Relaxed structures: Pm-3m ThRh3(100) on Fm-3m Cu(100)

2 cells of ThRh3(100) on 5 of Cu(100), with [01-1] along [01-3]; the film is strained by −2.5% and −2.5% in the plane and +2.5% along its normal. The learned potential PET-MAD placed the film on the substrate, for up to three pairs of terminations. DFT then relaxed up to 6 Å on each side of the interface, with the rest of the substrate held and the rest of the film rigid, and the same atoms of each slab alone.

The interface (35 Cu, 18 Rh and 6 Th atoms), relaxed in r2SCAN+rVV10:
59
Lattice="2.5239 5.0479 0 -5.0479 2.5239 0 0 0 38.4" pbc="T T F"
Cu -2.524 2.523 7.694
Cu 0 2.523 7.694
Cu -2.524 5.047 7.694
Cu 0 5.047 7.694
Cu -2.524 7.57 7.694
Cu -1.263 1.261 9.412
Cu -3.787 3.784 9.412
Cu -1.263 3.784 9.412
Cu 1.261 3.784 9.412
Cu -1.263 6.308 9.412
Cu 0.001 0.001 11.19
Cu -2.523 2.525 11.19
Cu 0.001 2.525 11.19
Cu -2.523 5.049 11.19
Cu 0.001 5.049 11.19
Cu -1.262 1.262 12.944
Cu -3.786 3.786 12.944
Cu -1.262 3.786 12.944
Cu 1.262 3.786 12.944
Cu -1.262 6.31 12.944
Cu -2.521 2.526 14.721
Cu -0.003 2.521 14.721
Cu 0 5.048 14.701
Cu -2.526 5.051 14.721
Cu -2.522 7.569 14.721
Cu -1.27 1.241 16.487
Cu -3.786 3.786 16.494
Cu -1.255 3.807 16.487
Cu 1.241 3.793 16.487
Cu -1.241 6.302 16.487
Cu -2.501 2.525 18.219
Cu -0.024 2.522 18.219
Cu -2.526 5.071 18.22
Cu -2.523 7.548 18.219
Cu 0 5.048 18.393
Rh -0.95 1.209 20.185
Rh 1.209 3.473 20.186
Rh -1.572 3.837 20.183
Rh -1.211 6.619 20.183
Th -3.781 3.788 22.177
Th 0.003 5.052 22.346
Rh -1.256 2.527 22.527
Rh -2.522 6.314 22.527
Rh -0.614 0.638 24.462
Rh -3.155 1.911 24.462
Rh 0.638 3.145 24.462
Rh -1.902 4.418 24.462
Rh -1.259 2.528 26.536
Rh -2.521 6.314 26.536
Th -3.781 3.79 26.552
Th 0.005 5.052 26.552
Rh -0.626 0.632 28.646
Rh -3.154 1.898 28.646
Rh 0.632 3.16 28.646
Rh -1.888 4.418 28.646
Rh -1.255 2.522 30.569
Rh -2.517 6.308 30.569
Th -3.779 3.788 30.782
Th 0.007 5.05 30.782

The strained slab of Pm-3m ThRh3(100) alone (18 Rh and 6 Th atoms), relaxed in r2SCAN+rVV10:
24
Lattice="2.5239 5.0479 0 -5.0479 2.5239 0 0 0 24" pbc="T T F"
Rh 1.209 3.351 6.75
Rh -1.698 3.844 6.749
Rh -1.205 6.753 6.749
Rh -0.82 1.209 6.75
Th -3.781 3.791 8.681
Th 0.002 5.053 8.681
Rh -1.258 2.528 9.018
Rh -2.522 6.316 9.018
Rh -0.629 0.638 10.919
Rh -3.154 1.899 10.919
Rh 0.636 3.16 10.919
Rh -1.889 4.421 10.918
Rh -1.26 2.53 13.004
Th -3.782 3.792 13.02
Th 0.004 5.054 13.02
Rh -2.522 6.316 13.004
Rh -0.626 0.634 15.114
Rh -3.155 1.9 15.114
Rh 0.631 3.162 15.114
Rh -1.888 4.42 15.114
Rh -1.256 2.524 17.037
Rh -2.518 6.31 17.037
Th -3.78 3.79 17.25
Th 0.006 5.052 17.25

The interface (35 Cu, 18 Rh and 6 Th atoms), relaxed in r2SCAN+rVV10:
59
Lattice="2.5239 5.0479 0 -5.0479 2.5239 0 0 0 38.4" pbc="T T F"
Cu -2.524 2.523 7.567
Cu 0 2.523 7.567
Cu -2.524 5.047 7.567
Cu 0 5.047 7.567
Cu -2.524 7.57 7.567
Cu -1.263 1.261 9.285
Cu -3.787 3.784 9.285
Cu -1.263 3.784 9.285
Cu 1.261 3.784 9.285
Cu -1.263 6.308 9.285
Cu 0.001 0.001 11.062
Cu -2.523 2.525 11.062
Cu 0.001 2.525 11.062
Cu -2.523 5.049 11.062
Cu 0.001 5.049 11.062
Cu -1.262 1.262 12.816
Cu -3.786 3.786 12.816
Cu -1.262 3.786 12.816
Cu 1.262 3.786 12.816
Cu -1.262 6.31 12.816
Cu -0.009 0.011 14.597
Cu -2.536 2.517 14.595
Cu 0.008 2.533 14.595
Cu -2.517 5.039 14.594
Cu -0.001 5.048 14.6
Cu -3.785 3.792 16.335
Cu -1.3 1.299 16.379
Cu -1.231 3.751 16.383
Cu 1.295 3.819 16.383
Cu -1.301 6.273 16.38
Cu -0.055 0.14 18.123
Cu -2.671 2.468 18.132
Cu 0.13 2.58 18.139
Cu -2.468 4.909 18.15
Cu 0 5.048 18.198
Rh -3.83 3.807 20.305
Th -1.307 2.554 20.619
Th -2.594 6.343 20.619
Rh -0.066 5.085 20.677
Rh -3.218 1.949 22.648
Rh -1.978 4.447 22.648
Rh -0.668 0.666 22.65
Rh 0.573 3.165 22.651
Th -1.325 2.558 24.751
Rh -3.849 3.82 24.785
Rh -0.062 5.081 24.773
Th -2.585 6.344 24.751
Rh -0.695 0.667 26.856
Rh -3.216 1.925 26.855
Rh 0.57 3.187 26.855
Rh -1.957 4.453 26.856
Rh -3.848 3.82 28.925
Rh -0.062 5.082 28.925
Th -1.321 2.56 28.953
Th -2.583 6.345 28.953
Rh -0.696 0.665 30.914
Rh -3.211 1.917 30.914
Rh 0.575 3.179 30.914
Rh -1.958 4.451 30.914

The strained slab of Pm-3m ThRh3(100) alone (18 Rh and 6 Th atoms), relaxed in r2SCAN+rVV10:
24
Lattice="2.5239 5.0479 0 -5.0479 2.5239 0 0 0 24" pbc="T T F"
Th -1.333 2.562 6.785
Th -2.594 6.347 6.785
Rh -3.856 3.822 7.019
Rh -0.071 5.084 7.02
Rh -0.702 0.668 8.935
Rh -3.226 1.929 8.935
Rh 0.56 3.192 8.935
Rh -1.964 4.454 8.935
Th -1.335 2.562 11.025
Th -2.597 6.348 11.025
Rh -3.858 3.824 11.062
Rh -0.072 5.086 11.062
Rh -0.705 0.671 13.128
Rh -3.226 1.93 13.127
Rh 0.56 3.192 13.127
Rh -1.967 4.457 13.128
Th -1.331 2.564 15.225
Rh -3.858 3.825 15.197
Rh -0.072 5.087 15.197
Th -2.593 6.35 15.225
Rh -0.706 0.67 17.186
Rh -3.221 1.922 17.186
Rh 0.565 3.184 17.186
Rh -1.968 4.456 17.186
